Relaxed structures from a DFT study of O on P's site next to interstitial H in GaP (F-43m)

They can include metastable forms and reference structures, such as a clean host or a free molecule. Learned potentials proposed many of the starting structures, and made any amorphous part.

A periodic cell (Ga128HOP127, charge +2), relaxed in HSE06:
257
Lattice="-10.93 10.93 10.93 10.93 -10.93 10.93 10.93 10.93 -10.93" pbc="T T T"
Ga 10.924 8.19 -8.182
Ga 8.196 10.923 -8.194
P 12.295 6.83 -6.821
P 9.565 9.564 -6.825
Ga 5.466 5.466 -5.462
Ga 10.925 5.46 -5.457
Ga 8.196 8.192 -5.461
Ga 5.466 10.925 -5.467
Ga 8.204 13.652 -5.473
Ga 16.391 5.458 -5.448
Ga 13.659 8.194 -5.449
Ga 10.923 10.925 -5.448
P 12.29 4.093 -4.095
P 17.761 4.093 -4.092
P 9.558 6.824 -4.094
P 15.026 6.828 -4.09
P 6.831 9.562 -4.1
P 12.293 9.561 -4.09
P 9.558 12.296 -4.092
P 6.829 15.021 -4.106
Ga 5.465 2.744 -2.707
Ga 10.924 2.728 -2.728
Ga 8.193 5.459 -2.727
Ga 13.656 5.459 -2.729
Ga 5.466 8.198 -2.733
Ga 10.925 8.191 -2.729
Ga 2.734 10.928 -2.731
Ga 8.193 10.925 -2.731
Ga 5.466 13.647 -2.737
Ga 2.733 16.381 -2.705
P 4.098 4.111 -1.366
P 9.533 4.067 -1.362
P 15.026 4.094 -1.368
P 1.37 6.833 -1.366
P 6.83 6.83 -1.367
P 12.283 6.818 -1.365
P 4.101 9.563 -1.368
P 9.559 9.561 -1.368
P 1.368 12.296 -1.368
P 6.828 12.293 -1.365
P 4.098 15.013 -1.366
P 1.448 17.842 -1.352
P 1.342 1.39 -1.337
Ga 10.941 0.006 0.009
Ga 8.16 2.693 0.006
Ga 13.663 2.729 -0.002
Ga 19.122 2.727 -0.003
Ga 2.743 2.767 0.006
Ga 10.911 5.446 -0.003
Ga 0.005 5.47 -0.003
Ga 5.47 5.474 0.007
Ga 16.395 5.459 -0.01
Ga 2.739 8.198 -0.001
Ga 8.194 8.197 -0.001
Ga 13.656 8.192 -0.011
Ga 0.003 10.929 -0.002
Ga 5.461 10.927 0.001
Ga 10.923 10.931 -0.009
Ga 2.726 13.651 0.009
Ga 8.19 13.658 -0.001
Ga 0.039 16.432 0.006
Ga 5.441 16.361 0.013
Ga 5.421 -0.03 0.138
P 6.846 -1.391 1.409
P 12.298 -1.366 1.37
P 17.76 -1.369 1.37
P 1.358 -1.323 1.397
P -1.369 1.37 1.371
P 4.055 1.374 1.397
P 9.558 1.36 1.368
P 15.026 1.359 1.36
P 1.362 4.101 1.371
P 6.824 4.09 1.366
P 12.29 4.092 1.361
P 17.76 4.095 1.359
P 4.1 6.832 1.37
P 9.557 6.824 1.361
P 15.025 6.825 1.353
P 1.373 9.565 1.36
P 6.828 9.561 1.364
P 12.289 9.561 1.353
P -1.36 12.302 1.361
P 4.098 12.294 1.37
P 9.56 12.296 1.362
P 1.372 15.034 1.368
P -1.358 17.767 1.366
Ga 10.932 -2.727 2.736
Ga 16.394 -2.736 2.736
Ga 13.664 0.001 2.737
Ga 0.001 2.731 2.738
Ga 5.472 2.737 2.748
Ga 10.928 2.734 2.734
Ga 16.4 2.717 2.717
Ga 2.739 5.466 2.736
Ga 8.198 5.461 2.734
Ga 13.659 5.462 2.715
Ga 0.015 8.192 2.717
Ga 5.467 8.198 2.736
Ga 10.925 8.194 2.716
Ga 2.731 10.928 2.737
Ga 8.188 10.934 2.723
Ga -0.002 13.664 2.734
Ga 5.459 13.66 2.736
Ga -2.729 16.394 2.734
Ga 5.479 -2.747 2.787
Ga 2.717 0.015 2.793
Ga 8.214 0.009 2.76
Ga 2.723 16.378 2.76
P 6.842 -4.111 4.128
P 12.296 -4.097 4.097
P 4.099 -1.367 4.117
P 9.569 -1.369 4.111
P 15.029 -1.367 4.098
P 1.353 1.379 4.129
P 6.831 1.366 4.109
P 12.294 1.368 4.1
P 17.761 1.363 4.097
P -1.366 4.098 4.097
P 4.098 4.097 4.105
P 9.565 4.1 4.102
P 15.018 4.079 4.074
P 1.369 6.831 4.097
P 6.834 6.828 4.1
P 12.291 6.826 4.087
P -1.348 9.574 4.074
P 4.099 9.563 4.098
P 9.553 9.554 4.083
P 1.364 12.298 4.1
P 6.829 12.296 4.097
P -1.368 15.026 4.102
P 4.101 15.023 4.111
P -4.096 17.758 4.1
Ga 16.414 5.416 5.405
Ga -2.685 8.178 5.405
Ga 10.895 10.947 5.421
Ga 10.924 -5.456 5.458
Ga 8.204 -2.729 5.482
Ga 13.662 -2.729 5.463
Ga 5.468 0.003 5.481
Ga 10.935 0.004 5.473
Ga 2.737 2.739 5.482
Ga 8.202 2.737 5.473
Ga 13.662 2.729 5.468
Ga 0.01 5.458 5.457
Ga 5.469 5.465 5.469
Ga 10.93 5.466 5.468
Ga 2.737 8.196 5.463
Ga 8.196 8.196 5.468
Ga 0.002 10.93 5.468
Ga 5.461 10.93 5.463
Ga -2.734 13.661 5.468
Ga 2.728 13.657 5.473
Ga 8.188 13.667 5.458
P 12.297 -6.825 6.825
P 9.569 -4.1 6.838
P 15.03 -4.097 6.828
P 6.834 -1.364 6.84
P 12.299 -1.366 6.833
P 4.101 1.369 6.84
P 9.569 1.372 6.835
P 15.028 1.363 6.828
P 1.366 4.104 6.838
P 6.837 4.103 6.836
P 12.302 4.109 6.837
P -1.359 6.833 6.824
P 4.1 6.831 6.83
P 9.574 6.836 6.837
P 14.996 6.791 6.773
P 12.274 9.532 6.795
P -4.059 9.596 6.773
P 1.369 9.564 6.828
P 6.829 9.562 6.828
P -1.377 12.29 6.837
P 4.098 12.292 6.833
P 9.557 12.295 6.825
P -4.104 15.018 6.837
Ga -5.155 7.887 7.832
Ga 10.897 -8.165 8.176
Ga 8.193 -5.461 8.195
Ga 13.661 -5.453 8.191
Ga 5.464 -2.732 8.2
Ga 10.935 -2.73 8.199
Ga 2.731 0.001 8.2
Ga 8.202 0.006 8.201
Ga 0.002 2.73 8.194
Ga 5.471 2.737 8.201
Ga 10.934 2.737 8.202
Ga -2.702 5.434 8.173
Ga 2.737 5.469 8.199
Ga 8.203 5.469 8.203
Ga 0.014 8.196 8.193
Ga 5.464 8.196 8.197
Ga 10.918 8.197 8.223
Ga -2.719 10.929 8.225
Ga 2.734 10.928 8.199
Ga 8.184 10.931 8.191
Ga 5.461 13.657 8.199
P 9.557 -6.825 9.57
P 6.831 -4.099 9.563
P 4.097 -1.366 9.563
P 9.568 -1.364 9.562
P 1.364 1.368 9.563
P 6.844 1.379 9.565
P -1.364 4.096 9.572
P 4.101 4.103 9.562
P 9.595 4.129 9.568
P -4.094 6.826 9.591
P 1.369 6.834 9.565
P 6.832 6.832 9.563
P -1.351 9.563 9.564
P 4.099 9.561 9.562
P 9.551 9.564 9.564
P -4.18 12.214 9.577
P 1.366 12.294 9.562
P 6.829 12.292 9.564
H -6.031 8.763 10.121
O -6.709 9.441 10.26
Ga 8.203 -2.733 10.92
Ga 5.47 0.006 10.919
Ga 2.731 2.739 10.921
Ga 8.216 2.75 10.927
Ga 0.004 5.472 10.929
Ga 5.465 5.467 10.928
Ga -2.699 8.221 10.943
Ga 2.735 8.201 10.931
Ga 8.188 8.192 10.937
Ga 5.464 10.923 10.929
Ga 10.895 10.919 10.936
Ga -8.168 8.241 11.068
P 9.567 -4.098 12.289
P 6.837 -1.364 12.283
P 4.101 1.373 12.283
P -4.097 4.099 12.3
P 1.366 4.102 12.292
P 6.838 4.105 12.291
P -6.808 6.816 12.339
P -1.368 6.829 12.3
P 4.101 6.834 12.294
Ga 8.208 -5.476 13.644
Ga 5.475 -2.743 13.627
Ga 2.722 0.01 13.628
Ga 8.2 0.003 13.645
Ga -0.009 2.741 13.648
Ga 5.467 2.737 13.646
Ga -2.735 5.467 13.67
Ga 2.728 5.474 13.653
P 6.836 -4.104 15.006
P 4.099 -1.367 14.982
P 1.363 1.369 15.011
P 6.835 1.371 15.017
P -1.367 4.099 15.027
P 4.107 4.109 15.013
Ga 2.742 -2.721 16.33
Ga 5.452 -0.01 16.33
Ga 2.715 2.767 16.351
P 4.129 1.388 17.725
Ga 2.456 0.276 18.844

A periodic cell (Ga128HOP127), relaxed in HSE06:
257
Lattice="-10.93 10.93 10.93 10.93 -10.93 10.93 10.93 10.93 -10.93" pbc="T T T"
Ga 10.924 8.2 -8.202
Ga 8.198 10.933 -8.191
P 9.562 9.564 -6.827
P 6.829 12.299 -6.828
Ga 5.465 5.467 -5.46
Ga 8.195 8.197 -5.46
Ga 13.653 8.192 -5.473
Ga 5.463 10.933 -5.46
Ga 10.923 10.93 -5.458
P 4.097 6.837 -4.089
P 9.57 6.817 -4.107
P 15.014 6.813 -4.113
P 6.825 9.565 -4.089
P 12.293 9.559 -4.1
P 4.097 12.299 -4.094
P 9.549 12.293 -4.086
Ga 13.65 5.402 -2.796
Ga 16.409 2.731 -2.718
Ga 2.73 5.488 -2.709
Ga 8.198 5.464 -2.736
Ga 5.456 8.206 -2.717
Ga 10.926 8.188 -2.739
Ga 8.174 10.932 -2.709
Ga 5.458 13.666 -2.722
Ga 2.737 16.397 -2.731
P 1.369 1.369 -1.367
P 17.771 1.367 -1.356
P 4.103 4.101 -1.367
P 9.568 4.094 -1.374
P 15.022 4.093 -1.376
P 6.83 6.832 -1.366
P 12.3 6.794 -1.404
P 9.561 9.559 -1.367
P 4.089 15.022 -1.352
P 1.37 6.869 -1.329
P 4.084 9.578 -1.348
P 6.793 12.292 -1.329
Ga 0.006 0.003 0.002
Ga 10.931 0.002 -0.001
Ga 16.401 0.007 0.014
Ga 2.737 2.734 -0.001
Ga 8.2 2.731 -0.008
Ga 13.66 2.731 -0.001
Ga 0.001 5.474 0.003
Ga 5.459 5.472 0
Ga 10.931 5.462 -0.008
Ga 16.389 5.465 -0.007
Ga 8.19 8.203 0
Ga 13.66 8.174 -0.023
Ga 10.928 10.925 -0.001
Ga -0.013 10.964 0.024
Ga 2.698 13.675 0.024
Ga 8.188 13.661 0.003
Ga 5.461 16.394 0.001
Ga 2.719 8.261 0.063
Ga 5.401 10.943 0.063
P 1.316 15.098 1.297
P 1.37 -1.366 1.365
P 12.289 -1.364 1.37
P 17.759 -1.358 1.374
P -1.364 1.367 1.369
P 4.111 1.363 1.352
P 9.561 1.366 1.365
P 15.026 1.373 1.37
P 1.366 4.1 1.365
P 6.831 4.099 1.36
P 12.296 4.101 1.365
P -1.362 6.84 1.371
P 4.092 6.841 1.372
P 9.563 6.831 1.36
P 6.821 9.57 1.372
P 12.299 9.551 1.352
P 9.562 12.296 1.365
P 6.822 15.024 1.371
P 4.089 17.747 1.373
P 1.362 9.662 1.471
P 4 12.3 1.471
Ga -0.134 13.795 2.599
Ga 10.923 -2.734 2.735
Ga 16.374 -2.712 2.734
Ga 2.738 0 2.726
Ga 8.195 -0.005 2.731
Ga 13.654 0.008 2.734
Ga -0.001 2.734 2.733
Ga 5.466 2.73 2.727
Ga 10.929 2.733 2.731
Ga 16.396 2.739 2.735
Ga -2.73 5.474 2.734
Ga 2.73 5.467 2.734
Ga 8.203 5.459 2.727
Ga 13.667 5.467 2.731
Ga 0.003 8.208 2.736
Ga 5.479 8.183 2.734
Ga 10.932 8.196 2.727
Ga 8.195 10.932 2.734
Ga -2.709 10.964 2.72
Ga 5.454 13.659 2.736
Ga 2.698 16.371 2.72
Ga 2.696 10.966 3.006
H 0.751 12.909 3.484
P -1.436 15.099 4.049
P 12.293 -4.097 4.102
P 17.73 -4.068 4.102
P 4.097 -1.371 4.096
P 9.549 -1.379 4.102
P 15.015 -1.353 4.104
P 1.361 1.363 4.095
P 6.829 1.363 4.096
P 12.291 1.371 4.103
P -1.368 4.1 4.1
P 4.096 4.095 4.092
P 9.566 4.096 4.098
P 15.041 4.113 4.102
P 1.371 6.835 4.104
P 6.841 6.821 4.099
P 12.299 6.833 4.096
P -4.062 6.869 4.103
P 9.567 9.566 4.092
P -1.262 9.662 4.095
P 6.827 12.291 4.104
P 4 14.924 4.095
P 1.358 17.757 4.091
P 4.145 9.517 4.151
O 1.892 11.77 4.626
Ga 0.273 10.966 5.43
Ga 2.696 13.389 5.43
Ga -2.709 13.675 5.431
Ga -0.013 16.372 5.431
Ga 10.928 -5.463 5.47
Ga 8.174 -2.756 5.464
Ga 13.659 -2.731 5.47
Ga 5.463 -0.004 5.462
Ga 10.923 -0.006 5.465
Ga -2.734 2.734 5.47
Ga 2.724 2.731 5.457
Ga 8.198 2.726 5.462
Ga 13.668 2.739 5.465
Ga -5.442 5.488 5.464
Ga 0.001 5.467 5.463
Ga 5.471 5.452 5.458
Ga 10.936 5.464 5.462
Ga 2.761 8.158 5.494
Ga 8.21 8.191 5.458
Ga -2.67 8.261 5.453
Ga 5.504 10.901 5.494
Ga 8.195 13.661 5.463
Ga 5.401 16.332 5.453
P -1.262 12.3 6.734
P 1.362 14.924 6.734
P 12.299 -6.817 6.844
P 9.561 -4.097 6.836
P 6.825 -1.375 6.83
P 12.292 -1.365 6.836
P 4.084 1.361 6.818
P 9.562 1.362 6.831
P -4.101 4.101 6.836
P 1.359 4.095 6.829
P 6.829 4.091 6.823
P 12.3 4.1 6.831
P -6.823 6.837 6.83
P -1.361 6.841 6.826
P 9.571 6.833 6.823
P -4.081 9.578 6.817
P -6.827 12.3 6.83
P -4.085 15.022 6.823
P 6.821 15.023 6.826
P 4.117 6.8 6.85
P 1.418 9.517 6.878
P 6.862 9.545 6.85
P 4.145 12.245 6.878
Ga -2.67 10.943 8.134
Ga 10.932 -8.191 8.199
Ga 8.19 -5.465 8.193
Ga 5.456 -2.747 8.189
Ga 10.926 -2.726 8.208
Ga 2.729 -0.004 8.196
Ga 8.195 -0.005 8.199
Ga 13.653 0.009 8.203
Ga -0.007 2.73 8.199
Ga 5.444 2.731 8.177
Ga 10.924 2.737 8.195
Ga -2.733 5.472 8.193
Ga 2.725 5.452 8.204
Ga 8.189 5.473 8.179
Ga -5.45 8.206 8.189
Ga 0.001 8.183 8.212
Ga 5.472 8.19 8.205
Ga 10.931 8.218 8.177
Ga -8.193 10.933 8.196
Ga 2.761 10.901 8.238
Ga 8.21 10.937 8.204
Ga -5.455 13.666 8.191
Ga 0.003 13.659 8.188
P 6.799 1.363 9.532
P 9.548 4.114 9.539
P 12.299 6.863 9.533
P -4.062 12.293 9.526
P 9.563 -6.824 9.564
P 6.83 -4.098 9.563
P 4.097 -1.375 9.558
P 9.57 -1.358 9.578
P 1.363 1.363 9.563
P 12.288 1.374 9.568
P -1.374 4.099 9.564
P 4.09 4.091 9.562
P -4.1 6.832 9.563
P 1.365 6.821 9.574
P 6.832 6.83 9.566
P 4.117 9.545 9.595
P -6.823 9.565 9.558
P -1.361 9.57 9.554
P 9.571 9.572 9.562
P 1.371 12.291 9.561
Ga 8.204 -8.192 10.937
Ga 8.198 -2.729 10.931
Ga 5.465 -0.005 10.928
Ga 2.729 2.727 10.932
Ga 8.141 2.757 10.875
Ga -0.006 5.459 10.937
Ga 5.446 5.473 10.922
Ga 10.905 5.52 10.875
Ga -8.193 8.197 10.928
Ga -2.733 8.203 10.923
Ga 2.725 8.191 10.944
Ga 8.189 8.216 10.922
Ga -5.442 10.932 10.907
P 9.493 1.416 12.226
P 6.831 -6.824 12.296
P 4.103 -4.097 12.294
P 6.845 -1.357 12.303
P 4.098 1.362 12.295
P 1.365 4.096 12.299
P 6.806 4.114 12.281
P -1.374 6.831 12.296
P 4.09 6.833 12.304
P 9.548 6.856 12.281
P -4.101 9.559 12.294
Ga 8.142 5.52 13.638
Ga 5.474 -2.726 13.659
Ga 2.732 -0.006 13.656
Ga -0.002 2.733 13.663
Ga 5.462 2.738 13.658
Ga -2.742 5.462 13.664
Ga 2.729 5.464 13.669
Ga -5.472 8.188 13.659
P 4.103 -1.365 15.026
P 1.37 1.371 15.025
P 6.835 1.374 15.021
P -1.368 4.101 15.03
P 4.098 4.101 15.033
P -4.137 6.794 15.033
Ga 2.737 -2.731 16.392
Ga 0.001 0.009 16.387
Ga 5.47 0.009 16.386
Ga 2.732 2.739 16.402
P 1.371 -1.352 17.748
P -1.363 1.373 17.759

A periodic cell (Ga128HOP127, charge +2), relaxed in DD-r2SCAN (10.7% exact exchange):
257
Lattice="-10.888 10.888 10.888 10.888 -10.888 10.888 10.888 10.888 -10.888" pbc="T T T"
Ga 8.164 10.882 -8.16
Ga 10.882 8.159 -8.148
P 6.807 6.802 -6.801
P 12.248 6.805 -6.793
P 9.528 9.528 -6.797
P 6.804 12.246 -6.804
Ga 5.445 5.445 -5.438
Ga 10.882 5.44 -5.434
Ga 16.328 5.438 -5.425
Ga 8.164 8.162 -5.437
Ga 13.606 8.163 -5.425
Ga 5.444 10.884 -5.443
Ga 10.881 10.884 -5.425
Ga 8.172 13.6 -5.449
P 6.8 4.073 -4.075
P 12.242 4.078 -4.076
P 17.693 4.078 -4.074
P 4.084 6.807 -4.084
P 9.522 6.799 -4.076
P 14.968 6.802 -4.072
P 6.804 9.526 -4.082
P 12.245 9.525 -4.072
P 4.082 12.246 -4.083
P 9.521 12.249 -4.073
P 6.803 14.963 -4.087
Ga 5.444 2.734 -2.695
Ga 10.882 2.718 -2.715
Ga 16.328 2.718 -2.718
Ga 8.162 5.439 -2.714
Ga 13.603 5.439 -2.716
Ga 5.444 8.167 -2.72
Ga 10.882 8.16 -2.716
Ga 2.723 10.886 -2.718
Ga 8.161 10.884 -2.717
Ga 5.445 13.595 -2.724
Ga 2.722 16.318 -2.693
P 12.248 1.36 -1.36
P 17.69 1.357 -1.358
P 4.082 4.095 -1.358
P 9.496 4.052 -1.354
P 14.968 4.079 -1.36
P 1.364 6.807 -1.358
P 6.803 6.804 -1.359
P 12.235 6.792 -1.357
P 4.085 9.527 -1.36
P 9.522 9.525 -1.36
P 1.362 12.249 -1.36
P 6.801 12.247 -1.357
P 4.082 14.956 -1.358
P 1.341 1.381 -1.328
P 1.441 17.774 -1.347
Ga 10.899 0.006 0.011
Ga 21.741 -0.01 0.009
Ga 8.128 2.683 0.009
Ga 13.61 2.719 0.001
Ga 19.049 2.717 -0.001
Ga 2.731 2.757 0.009
Ga 0.004 5.449 -0.001
Ga 10.869 5.426 0
Ga 16.332 5.438 -0.007
Ga 5.448 5.453 0.01
Ga 2.728 8.167 0.002
Ga 8.163 8.166 0.001
Ga 13.603 8.161 -0.008
Ga 0.002 10.887 0.001
Ga 5.44 10.886 0.004
Ga 10.88 10.89 -0.006
Ga 2.715 13.599 0.011
Ga 8.158 13.606 0.002
Ga 5.42 16.301 0.015
Ga 0.038 16.369 0.009
Ga 5.396 -0.027 0.135
P 6.815 -1.384 1.402
P 12.25 -1.36 1.367
P 17.691 -1.363 1.367
P 1.352 -1.318 1.393
P -1.365 1.365 1.369
P 4.039 1.369 1.393
P 9.521 1.355 1.365
P 14.968 1.355 1.358
P 1.357 4.086 1.369
P 6.798 4.075 1.363
P 12.242 4.077 1.358
P 17.692 4.079 1.357
P -1.358 6.806 1.357
P 4.084 6.806 1.367
P 9.52 6.798 1.359
P 14.967 6.8 1.35
P 1.367 9.529 1.358
P 6.802 9.525 1.362
P 12.242 9.525 1.351
P 4.082 12.247 1.367
P 9.523 12.25 1.359
P -1.355 12.256 1.358
P 1.366 14.977 1.366
P -1.353 17.7 1.364
Ga 10.889 -2.716 2.728
Ga 16.33 -2.725 2.728
Ga 8.18 0.009 2.749
Ga 13.611 0.002 2.729
Ga 0.001 2.721 2.73
Ga 5.45 2.727 2.74
Ga 10.885 2.724 2.726
Ga 16.337 2.708 2.71
Ga 2.728 5.446 2.728
Ga 8.166 5.44 2.725
Ga 13.606 5.441 2.707
Ga 0.014 8.161 2.71
Ga 5.446 8.167 2.728
Ga 10.883 8.164 2.709
Ga 2.72 10.886 2.729
Ga 8.157 10.892 2.716
Ga -0.002 13.612 2.726
Ga 5.437 13.609 2.728
Ga -2.719 16.332 2.726
Ga 2.712 16.318 2.749
Ga 5.457 -2.735 2.777
Ga 2.706 0.015 2.783
P 6.815 -4.093 4.114
P 12.248 -4.081 4.084
P 4.082 -1.361 4.104
P 9.53 -1.363 4.097
P 14.971 -1.361 4.085
P 1.347 1.374 4.116
P 6.804 1.361 4.095
P 12.246 1.363 4.087
P -1.362 4.083 4.084
P 4.082 4.082 4.091
P 9.528 4.084 4.088
P 14.96 4.065 4.062
P 1.364 6.805 4.084
P 6.807 6.802 4.087
P 12.243 6.801 4.074
P -1.344 9.538 4.062
P 4.083 9.527 4.085
P 9.518 9.519 4.072
P 6.802 12.249 4.084
P 1.358 12.251 4.087
P -1.363 14.969 4.088
P 4.084 14.967 4.097
Ga 10.882 -5.435 5.44
Ga 13.609 -2.719 5.445
Ga 13.608 2.719 5.45
Ga 0.01 5.437 5.439
Ga 10.888 5.445 5.449
Ga 16.351 5.397 5.388
Ga -2.676 8.146 5.388
Ga 2.726 8.165 5.445
Ga 8.164 8.165 5.45
Ga 5.44 10.888 5.445
Ga 10.856 10.905 5.407
Ga -2.724 13.61 5.449
Ga 8.157 13.615 5.44
Ga 8.172 -2.718 5.463
Ga 5.446 0.003 5.462
Ga 10.892 0.004 5.454
Ga 2.726 2.729 5.463
Ga 8.169 2.727 5.454
Ga 5.448 5.445 5.451
Ga 0.002 10.889 5.45
Ga 2.717 13.606 5.454
P 12.25 -6.799 6.803
P 9.532 -4.083 6.814
P 6.807 -1.358 6.816
P 12.251 -1.36 6.809
P 4.085 1.364 6.816
P 9.531 1.367 6.811
P 1.361 4.089 6.815
P 6.81 4.088 6.812
P 12.253 4.093 6.813
P -1.354 6.807 6.801
P 4.083 6.805 6.807
P 9.536 6.81 6.813
P 14.938 6.767 6.753
P 1.363 9.528 6.805
P 6.802 9.526 6.804
P 12.231 9.496 6.776
P -4.046 9.56 6.753
P -1.372 12.244 6.813
P 4.082 12.246 6.808
P 9.521 12.248 6.803
P -6.774 12.266 6.776
Ga -5.139 7.861 7.807
Ga 10.858 -8.137 8.148
Ga -2.692 5.414 8.143
Ga 8.162 -5.44 8.166
Ga 13.609 -5.431 8.163
Ga 5.443 -2.721 8.171
Ga 10.892 -2.719 8.17
Ga 2.72 0.001 8.171
Ga 8.17 0.006 8.172
Ga 0.001 2.72 8.165
Ga 5.449 2.727 8.172
Ga 10.891 2.727 8.173
Ga 2.725 5.448 8.171
Ga 8.171 5.448 8.174
Ga 0.014 8.165 8.164
Ga 5.442 8.165 8.168
Ga 10.875 8.166 8.192
Ga -2.709 10.888 8.195
Ga 2.723 10.887 8.17
Ga 8.153 10.889 8.163
P 9.522 -6.8 9.535
P 6.805 -4.083 9.529
P 4.081 -1.36 9.529
P 9.531 -1.359 9.528
P 1.358 1.364 9.529
P 6.817 1.374 9.531
P -1.36 4.082 9.538
P 4.085 4.087 9.528
P 9.557 4.114 9.534
P 1.363 6.808 9.531
P 6.805 6.806 9.529
P -1.347 9.527 9.53
P 4.083 9.525 9.528
P 9.514 9.528 9.53
P -4.165 12.168 9.542
P -4.08 6.801 9.555
H -6.028 8.749 10.038
O -6.702 9.423 10.206
Ga 8.171 -2.722 10.881
Ga 5.448 0.006 10.88
Ga 2.72 2.729 10.882
Ga 8.183 2.74 10.888
Ga 5.443 5.447 10.889
Ga 0.003 5.451 10.89
Ga -2.691 8.19 10.902
Ga 2.724 8.17 10.892
Ga 8.156 8.161 10.898
Ga 5.442 10.881 10.89
Ga -8.14 8.213 11.023
P 6.81 -1.358 12.238
P 4.084 1.368 12.239
P 1.36 4.087 12.247
P 6.811 4.09 12.247
P -4.083 4.085 12.255
P -6.783 6.795 12.29
P -1.364 6.804 12.255
P 4.084 6.807 12.25
Ga 8.176 -5.455 13.594
Ga 5.453 -2.731 13.577
Ga 2.711 0.01 13.579
Ga 8.168 0.003 13.595
Ga -0.01 2.731 13.599
Ga 5.446 2.727 13.597
Ga -2.726 5.447 13.62
Ga 2.717 5.453 13.604
P 4.083 -1.361 14.928
P 6.809 -4.088 14.951
P 1.358 1.363 14.957
P 6.809 1.366 14.962
P -1.362 4.084 14.972
P 4.091 4.092 14.96
Ga 2.73 -2.71 16.271
Ga 5.432 -0.009 16.271
Ga 2.704 2.753 16.295
Ga 2.46 0.262 18.79
